Relaxed surfaces of CNHf2 (R-3m)

Miller indices refer to the conventional cell with roughly a = 3.2 Å, c = 15.9 Å. A slab's termination, or an adsorbate's site, needn't be the most stable one. Unless it was free, the lattice is the bulk crystal's, which may come from another functional.

A (10-14) slab (7 C, 14 Hf and 7 N atoms), relaxed in r2SCAN:
28
Lattice="3.2422 0 0 0 6.4867 0 0 0 28.7833" pbc="T T F"
N 1.621 1.635 7.526
C 1.621 4.852 7.494
Hf 0 3.259 7.631
Hf 0 6.477 7.607
Hf 1.621 1.594 9.841
N 0 3.247 9.757
Hf 1.621 4.898 9.832
C 0 6.485 9.78
Hf 0 0.02 12.073
C 1.621 1.624 12.119
Hf 0 3.221 12.101
N 1.621 4.863 12.12
Hf 1.621 1.634 14.375
C 0 3.241 14.392
Hf 1.621 4.848 14.408
N 0 6.484 14.392
N 1.621 1.619 16.663
Hf 0 3.261 16.682
C 1.621 4.858 16.665
Hf 0 6.462 16.71
Hf 1.621 4.888 18.942
Hf 1.621 1.584 18.951
N 0 3.235 19.026
C 0 6.483 19.003
Hf 0 0.005 21.176
Hf 0 3.223 21.153
C 1.621 1.629 21.29
N 1.621 4.847 21.257
